Relaxed point defects in SrHfSe3 (Pnma)

Each is one defect in a periodic cell, named by the atoms that it adds and removes. Nearby atoms may have rearranged, and its site needn't be the most stable one. Unless it was free, the lattice is the bulk crystal's, which may come from another functional.

Hf in place of one Se atom (Hf13Se35Sr12, charge -2), relaxed in r2SCAN+rVV10:
60
Lattice="-7.4106 0 6.9447 0 -10.129 6.9447 7.4106 10.129 6.9447" pbc="T T T"
Hf 0.036 0.047 3.251
Se 0.213 -2.545 4.199
Se 2.307 4.544 4.73
Se -1.394 -5.57 5.629
Hf 1.465 -0.745 5.671
Se -1.1 0.389 5.732
Se -3.57 -2.516 6.242
Sr 0.76 -7.579 6.709
Sr 0.686 2.731 6.849
Hf -3.593 0.064 6.892
Hf 3.739 5.143 6.913
Hf 3.843 0.175 7.1
Sr -0.809 -2.611 7.43
Se -3.689 2.602 7.597
Se 3.608 2.662 7.729
Se 1.454 -4.542 8.191
Se -5.86 -0.456 8.158
Se 1.413 5.653 8.185
Se 1.465 -0.396 8.273
Se -2.302 -4.707 9.1
Se 5.166 5.673 9.118
Se 5.1 9.592 9.146
Se -2.334 -0.482 9.195
Se 0.007 -7.554 9.709
Se -0.36 2.579 9.729
Sr -4.37 -2.637 9.918
Sr 3.012 -2.495 10.174
Sr 3.007 7.587 10.211
Hf -0.07 5.092 10.35
Hf 0.018 -5.03 10.401
Hf 0.01 0.091 10.465
Sr -2.944 -7.578 10.59
Sr -3.377 2.126 10.745
Sr 4.443 2.491 10.696
Se 0.059 -2.499 10.989
Se 0.134 7.588 11.165
Se -5.088 -5.561 11.632
Se 2.289 4.548 11.594
Se -5.025 -9.597 11.66
Se 2.284 0.51 11.71
Se -1.419 -5.488 12.561
Se -1.393 0.53 12.628
Se -1.459 4.571 12.557
Se 6.047 0.536 12.66
Se -3.706 -2.329 12.989
Se 3.845 -2.501 13.105
Sr 0.663 2.573 13.652
Hf -3.726 -4.988 13.814
Hf 3.702 5.046 13.777
Hf 3.71 0.008 13.94
Sr -0.717 -2.453 13.974
Sr -0.663 7.663 14.091
Se 3.575 2.535 14.564
Se 1.386 5.539 15.061
Se 1.424 -0.533 15.171
Se -2.277 -4.39 15.967
Se -2.213 -0.535 16.173
Se -0.081 2.525 16.647
Hf 0.013 5.058 17.299
Hf 0.038 -0.018 17.401

Hf in place of one Se atom (Hf13Se35Sr12, charge +3, atomic moments summing to 0.8 μB), loosely relaxed in r2SCAN+rVV10:
60
Lattice="-7.4106 0 6.9447 0 -10.129 6.9447 7.4106 10.129 6.9447" pbc="T T T"
Hf -0.06 -0.012 3.496
Se 0.109 -2.493 4.23
Se 2.279 0.41 4.777
Se 2.262 4.665 4.766
Se -1.437 -5.546 5.679
Se -1.482 0.678 5.772
Se -3.524 -2.516 6.271
Sr 0.997 2.537 6.572
Sr 0.664 -7.589 6.765
Hf -3.915 -0.065 6.871
Hf 3.702 -0.061 6.984
Hf 3.72 5.169 6.991
Sr -0.638 -2.626 7.206
Se 3.795 2.54 7.537
Hf -2.191 2.515 7.628
Se 1.373 -4.72 8.227
Se 1.418 -0.555 8.219
Se 1.413 5.544 8.225
Se -6.057 -0.41 8.253
Se -2.451 0.092 9.105
Se -2.468 4.916 9.098
Se -2.342 -4.593 9.192
Se 5.08 5.659 9.159
Se 5.091 9.622 9.169
Se -0.131 2.515 9.529
Se -0.135 -7.626 9.758
Sr 3.036 -2.659 10.156
Sr -4.355 -2.437 10.201
Sr 2.942 7.624 10.256
Hf -0.04 -5.142 10.419
Hf 0.039 -0.013 10.431
Hf 0.004 5.064 10.423
Hf 7.333 5.109 10.419
Sr -3.121 -7.623 10.525
Sr 4.308 2.568 10.641
Se -0.109 7.586 10.923
Se -0.03 -2.565 10.962
Sr -3.002 2.53 11.166
Se -5.211 -9.602 11.682
Se -5.186 -5.639 11.656
Se 2.241 0.513 11.687
Se 2.233 4.596 11.703
Se -1.349 0.391 12.632
Se 5.979 0.524 12.618
Se -1.359 4.664 12.648
Se -1.459 -5.755 12.711
Se 3.796 -2.49 13.137
Se -3.481 -2.582 13.202
Sr 0.638 2.534 13.731
Hf -3.891 -5.039 13.771
Hf 3.688 0.016 13.899
Hf 3.662 5.067 13.926
Sr -0.654 7.642 14.004
Sr -0.55 -2.477 14.06
Se 3.59 2.549 14.511
Se 1.425 -0.445 15.203
Se 1.419 5.648 15.212
Se -2.364 -0.506 16.105
Se -0.199 2.577 16.647
Hf -0.096 0.068 17.331

Hf in place of one Se atom (Hf13Se35Sr12, charge +1, atomic moments summing to 0.6 μB), loosely relaxed in r2SCAN+rVV10:
60
Lattice="-7.4106 0 6.9447 0 -10.129 6.9447 7.4106 10.129 6.9447" pbc="T T T"
Hf -0.052 -0.019 3.513
Se 0.121 -2.509 4.254
Se 2.313 4.646 4.743
Se 2.302 0.414 4.77
Se -1.415 -5.58 5.678
Se -1.442 0.65 5.778
Se -3.528 -2.517 6.244
Sr 0.975 2.542 6.539
Sr 0.734 -7.593 6.799
Hf -3.845 -0.011 6.905
Hf 3.76 5.141 6.954
Sr -0.654 -2.573 7.233
Se 3.779 2.544 7.532
Hf -2.174 2.554 7.648
Se 1.381 -4.689 8.232
Se 1.441 -0.539 8.239
Se 1.446 5.551 8.21
Se -6.025 -0.428 8.274
Se -2.357 -0.086 9.1
Se 5.115 5.651 9.147
Se -2.321 -4.566 9.181
Se 5.106 9.615 9.169
Se -0.128 2.506 9.542
Se -0.124 -7.624 9.764
Sr 3.045 -2.659 10.147
Sr -4.353 -2.444 10.212
Sr 2.967 7.603 10.248
Hf -0.029 5.057 10.345
Hf -0.034 -5.118 10.419
Hf 0.031 -0.039 10.413
Hf 7.359 5.09 10.426
Sr -3.092 -7.625 10.567
Sr 4.333 2.569 10.626
Se -0.041 7.596 10.96
Se 0.032 -2.572 11.059
Sr -2.999 2.514 11.072
Se -5.179 -9.606 11.692
Se -5.164 -5.643 11.654
Se 2.266 0.523 11.691
Se 2.252 4.593 11.693
Se -1.338 0.413 12.637
Se 6.007 0.54 12.628
Se -1.339 4.638 12.626
Se -1.428 -5.708 12.708
Se 3.831 -2.487 13.134
Se -3.524 -2.578 13.219
Sr 0.668 2.536 13.697
Hf -3.839 -5.091 13.786
Hf -3.67 -0.085 13.904
Hf 3.69 0.029 13.896
Hf 3.67 5.097 13.885
Sr -0.631 7.65 14.013
Sr -0.619 -2.524 14.118
Se 3.599 2.557 14.548
Se 1.431 -0.482 15.186
Se 1.43 5.642 15.211
Se -2.379 -5.028 16.027
Se -2.338 -0.505 16.116
Se -0.177 2.563 16.62
Hf -0.058 0.05 17.351

Hf in place of one Se atom (Hf13Se35Sr12, charge +5, atomic moments summing to 0.5 μB), loosely relaxed in r2SCAN+rVV10:
60
Lattice="-7.4106 0 6.9447 0 -10.129 6.9447 7.4106 10.129 6.9447" pbc="T T T"
Hf -0.034 -0.032 3.471
Se 0.106 -2.498 4.216
Se 2.272 0.373 4.78
Se 2.245 4.736 4.765
Se -1.455 -5.523 5.673
Se -1.514 0.689 5.826
Se -3.543 -2.557 6.254
Sr 1.029 2.555 6.443
Sr 0.571 -7.587 6.765
Hf -3.918 -0.186 6.808
Hf 3.686 0.004 7.031
Hf 3.709 5.192 7.021
Sr -0.623 -2.653 7.185
Se 3.773 2.556 7.555
Hf -1.987 2.494 7.781
Se 1.398 -4.719 8.216
Se 1.403 -0.565 8.213
Se -6.045 -0.405 8.233
Se 1.393 5.549 8.22
Se -2.545 0.23 9.096
Se -2.574 4.764 9.067
Se -2.343 -4.622 9.196
Se 5.084 5.656 9.16
Se 5.105 9.628 9.179
Se 0.01 2.513 9.517
Se -0.101 -7.627 9.806
Sr 3.015 -2.603 10.199
Sr -4.365 -2.463 10.169
Sr 2.944 7.628 10.217
Hf -0.02 -5.135 10.386
Hf 7.331 5.105 10.41
Sr -3.11 -7.628 10.492
Hf 0.07 -0.02 10.458
Hf 0.05 5.082 10.467
Sr 4.307 2.557 10.653
Se -0.091 -2.559 10.916
Se -0.12 7.583 10.906
Sr -3.051 2.539 11.235
Se -5.2 -9.576 11.7
Se -5.175 -5.658 11.677
Se 2.241 0.483 11.692
Se 2.232 4.59 11.707
Se -1.368 0.395 12.609
Se 5.972 0.502 12.611
Se -1.383 4.663 12.622
Se -1.513 -5.792 12.762
Se -3.465 -2.534 13.161
Se 3.799 -2.489 13.158
Hf -3.892 -4.888 13.712
Sr 0.613 2.531 13.75
Hf 3.704 -0.008 13.913
Sr -0.501 -2.43 14.032
Hf 3.668 5.002 13.956
Sr -0.643 7.63 14
Se 3.583 2.526 14.495
Se 1.439 -0.42 15.221
Se 1.422 5.631 15.215
Se -2.356 -0.509 16.095
Se -0.192 2.576 16.674
Hf -0.096 0.072 17.328

Hf in place of one Se atom (Hf13Se35Sr12, charge -1, atomic moments summing to 0.7 μB), loosely relaxed in r2SCAN+rVV10:
60
Lattice="-7.4106 0 6.9447 0 -10.129 6.9447 7.4106 10.129 6.9447" pbc="T T T"
Hf 0.02 0.042 3.245
Se 0.208 -2.529 4.199
Se 2.319 4.575 4.729
Se -1.387 -5.558 5.628
Hf 1.5 -0.694 5.661
Se -1.111 0.416 5.718
Se -3.582 -2.52 6.228
Sr 0.749 -7.575 6.713
Sr 0.672 2.747 6.82
Hf -3.576 0.055 6.891
Hf 3.739 5.132 6.935
Hf 3.828 0.154 7.094
Sr -0.798 -2.633 7.378
Se -3.684 2.587 7.583
Se 3.592 2.649 7.728
Se 1.447 -4.539 8.198
Se -5.853 -0.461 8.176
Se 1.397 5.644 8.186
Se 1.447 -0.443 8.287
Se -2.288 -4.707 9.096
Se 5.176 5.651 9.12
Se 5.068 9.622 9.144
Se -2.31 -0.492 9.173
Se 0.01 -7.559 9.71
Se -0.356 2.576 9.711
Sr -4.34 -2.659 9.926
Sr 3.043 -2.514 10.204
Sr 3.012 7.577 10.198
Hf 0.034 -5.033 10.409
Hf -0.071 5.095 10.362
Hf -0.012 0.101 10.474
Sr -2.954 -7.57 10.59
Sr -3.397 2.144 10.719
Sr 4.44 2.501 10.69
Se 0.081 -2.492 11.007
Se 0.129 7.596 11.164
Se -5.09 -5.558 11.644
Se 2.285 4.544 11.616
Se -5.015 -9.611 11.676
Se 2.276 0.52 11.691
Se -1.428 -5.467 12.555
Se -1.402 0.538 12.627
Se -1.468 4.559 12.55
Se 6.045 0.521 12.654
Se -3.724 -2.362 12.985
Se 3.838 -2.491 13.15
Sr 0.658 2.579 13.657
Hf -3.725 -4.997 13.83
Hf 3.704 5.057 13.776
Hf 3.697 0.023 13.925
Sr -0.716 -2.449 13.984
Sr -0.654 7.662 14.098
Se 3.58 2.548 14.564
Se 1.392 5.538 15.069
Se 1.422 -0.524 15.172
Se -2.267 -4.415 15.965
Se -2.21 -0.532 16.177
Se -0.08 2.526 16.647
Hf 0.025 5.047 17.306
Hf 0.045 -0.006 17.399

Hf in place of one Sr atom (Hf13Se36Sr11, charge +2), loosely relaxed in r2SCAN+rVV10:
60
Lattice="-7.4106 0 6.9447 0 -10.129 6.9447 7.4106 10.129 6.9447" pbc="T T T"
Hf 0.023 -5.017 3.502
Hf -0.041 0.056 3.458
Se 0.106 -2.476 4.193
Se 2.117 0.793 4.929
Se 2.128 4.292 4.907
Se -1.41 -5.531 5.669
Se -1.215 0.735 5.802
Se -3.542 -2.515 6.239
Sr 0.669 -7.609 6.634
Hf 0.754 2.586 6.679
Hf 3.699 -0.003 6.94
Hf -3.676 0.01 6.981
Hf 3.707 5.059 6.951
Sr -0.625 -2.596 7.193
Se -3.833 2.545 7.582
Se 3.265 2.526 7.739
Se 1.416 -0.496 8.189
Se 1.379 5.472 8.157
Se 1.51 -4.551 8.321
Se -5.924 -0.477 8.307
Se -2.286 -0.528 9.144
Se 5.15 5.518 9.088
Se -2.296 -4.591 9.165
Se 5.111 9.61 9.166
Se -0.113 2.513 9.297
Se -0.182 -7.59 9.577
Sr -4.38 -2.576 10.163
Sr 3.08 -2.417 10.172
Sr 3.054 7.529 10.217
Hf -0.024 -5.103 10.396
Hf 0.001 -0.02 10.406
Hf -0.009 5.03 10.404
Sr -3.054 2.523 10.507
Sr -3.066 -7.587 10.633
Sr 4.408 2.528 10.668
Se 0.132 -2.55 11.106
Se 0.095 7.555 11.071
Se -5.078 -9.682 11.722
Se -5.089 -5.506 11.72
Se 2.256 0.528 11.692
Se 2.257 4.52 11.685
Se -1.456 0.602 12.525
Se -1.466 4.432 12.528
Se 6.004 0.438 12.606
Se -1.231 -5.733 12.727
Se -3.552 -2.513 13.134
Se 3.809 -2.576 13.163
Sr 0.658 2.519 13.773
Hf -3.686 -5.054 13.922
Hf 3.697 -0.004 13.884
Hf 3.692 5.064 13.876
Sr -0.633 -2.51 14.1
Sr -0.634 7.636 14.089
Se 3.626 2.526 14.561
Se 1.449 -0.521 15.181
Se 1.417 5.565 15.161
Se -2.243 -0.412 16.019
Se -2.298 -4.53 16.088
Se -0.037 2.541 16.762
Hf 0.05 -0.012 17.376

Hf in place of one Sr atom (Hf13Se36Sr11, charge +1, atomic moments summing to 0.7 μB), loosely relaxed in r2SCAN+rVV10:
60
Lattice="-7.4106 0 6.9447 0 -10.129 6.9447 7.4106 10.129 6.9447" pbc="T T T"
Hf 0.024 -5.013 3.504
Hf -0.03 0.087 3.497
Se 0.098 -2.47 4.188
Se 2.132 0.79 4.919
Se 2.147 4.303 4.893
Se -1.407 -5.533 5.669
Se -1.231 0.74 5.806
Se -3.539 -2.517 6.237
Sr 0.68 -7.608 6.598
Hf 0.771 2.589 6.644
Hf 3.701 0.009 6.95
Hf -3.693 0.004 6.993
Hf 3.716 5.047 6.951
Sr -0.631 -2.591 7.203
Se -3.845 2.548 7.581
Se 3.263 2.528 7.756
Se 1.421 -0.504 8.195
Se 1.385 5.481 8.156
Se 1.502 -4.54 8.313
Se -5.931 -0.483 8.302
Se -2.288 -0.524 9.148
Se 5.152 5.512 9.095
Se -2.294 -4.587 9.165
Se 5.113 9.613 9.174
Se -0.129 2.512 9.283
Se -0.186 -7.586 9.528
Sr -4.385 -2.57 10.162
Sr 3.072 -2.426 10.18
Sr 3.047 7.523 10.21
Hf -0.02 -5.123 10.42
Hf 0.007 -0.01 10.409
Hf -0.009 5.005 10.395
Sr -3.043 2.524 10.5
Sr -3.052 -7.592 10.638
Sr 4.412 2.527 10.668
Se 0.124 -2.549 11.096
Se 0.093 7.547 11.073
Se -5.074 -9.691 11.712
Se -5.083 -5.503 11.707
Se 2.263 0.528 11.7
Se 2.262 4.52 11.689
Se -1.451 0.6 12.533
Se -1.461 4.428 12.535
Se 6.008 0.439 12.611
Se -1.242 -5.721 12.723
Se -3.558 -2.504 13.132
Se 3.81 -2.578 13.171
Sr 0.666 2.517 13.771
Hf -3.698 -5.043 13.927
Hf 3.712 -0.009 13.899
Hf 3.693 5.064 13.882
Sr -0.647 -2.52 14.095
Sr -0.641 7.644 14.099
Se 3.623 2.525 14.576
Se 1.44 -0.526 15.173
Se 1.413 5.569 15.155
Se -2.248 -0.419 16.025
Se -2.302 -4.537 16.09
Se -0.039 2.54 16.765
Hf 0.054 -0.025 17.374
